Relaxed structures: P-6m2 MoP(0001) on Fm-3m Li2O(111)

1 cell of MoP(0001) on 1 of Li2O(111), with [11-20] along [10-1]; the film is strained by −0.1% and −0.1% in the plane and +0.2% along its normal. The learned potential PET-MAD placed the film on the substrate, for up to three pairs of terminations. DFT then relaxed up to 6 Å on each side of the interface, with the rest of the substrate held and the rest of the film rigid, and the same atoms of each slab alone.

The interface (14 Li, 4 Mo, 7 O and 4 P atoms), relaxed in r2SCAN+rVV10:
29
Lattice="3.2277 0 0 -1.6139 2.7953 0 0 0 43.2" pbc="T T F"
Li 0.002 1.861 6.716
O -1.611 2.794 7.343
Li 1.618 0.932 8.002
Li 1.614 2.793 9.313
O 1.619 0.931 9.971
Li 0.001 1.862 10.617
Li 1.614 0.932 11.923
O 0 1.864 12.582
Li 0 0 13.241
Li 0 1.864 14.558
O 0 0 15.217
Li 1.614 0.932 15.876
Li 0 0 17.194
O 1.614 0.932 17.852
Li 0 1.864 18.511
Li 1.615 0.931 19.813
O 0.002 1.863 20.473
Li -1.612 2.794 21.114
Li 0.004 1.863 22.462
O -1.609 2.794 23.064
Li 1.619 0.931 23.614
Mo -1.607 2.793 25.46
P 0.007 1.861 26.901
Mo 0.001 0.001 28.57
P 0.002 1.864 30.142
Mo -0.001 0.002 31.744
P -0.002 1.864 33.341
Mo 1.613 2.794 34.928
P 0.001 1.863 36.518

The strained slab of P-6m2 MoP(0001) alone (4 Mo and 4 P atoms), relaxed in r2SCAN+rVV10:
8
Lattice="3.2277 0 0 -1.6139 2.7953 0 0 0 25.6" pbc="T T F"
Mo -1.598 2.788 7.306
P 0.017 1.855 8.701
Mo -1.602 2.79 10.377
P 0.013 1.857 11.951
Mo -1.604 2.79 13.556
P 0.009 1.857 15.152
Mo -1.604 2.788 16.74
P 0.011 1.856 18.329

The interface (14 Li, 4 Mo, 7 O and 4 P atoms), relaxed in r2SCAN+rVV10:
29
Lattice="3.2277 0 0 -1.6139 2.7953 0 0 0 44.8" pbc="T T F"
Li 0.002 1.861 7.237
O -1.611 2.794 7.864
Li 1.618 0.932 8.523
Li 1.614 2.793 9.834
O 1.619 0.931 10.492
Li 0.001 1.862 11.138
Li 1.614 0.932 12.444
O 0 1.864 13.102
Li 0 0 13.761
Li 0 1.864 15.079
O 0 0 15.738
Li 1.614 0.932 16.397
Li 0 0 17.714
O 1.614 0.932 18.373
Li 0 1.864 19.032
Li 1.613 0.932 20.35
O -0.001 1.864 21.003
Li -0.001 0 21.658
Li -0.001 1.863 23.008
O 1.613 2.795 23.621
Li 1.612 0.931 24.36
P -0.007 1.871 26.501
Mo 1.606 0.94 28.068
P -0.008 1.873 29.691
Mo 1.611 0.938 31.266
P -0.005 1.871 32.867
Mo 1.609 0.939 34.446
P -0.006 1.872 36.113
Mo 1.609 0.941 37.542

The strained slab of P-6m2 MoP(0001) alone (4 Mo and 4 P atoms), relaxed in r2SCAN+rVV10:
8
Lattice="3.2277 0 0 -1.6139 2.7953 0 0 0 25.6" pbc="T T F"
P 0.001 1.871 7.267
Mo 1.61 0.942 8.848
P -0.004 1.874 10.473
Mo 1.614 0.94 12.05
P -0.002 1.873 13.653
Mo 1.611 0.942 15.232
P -0.004 1.875 16.899
Mo 1.611 0.943 18.328
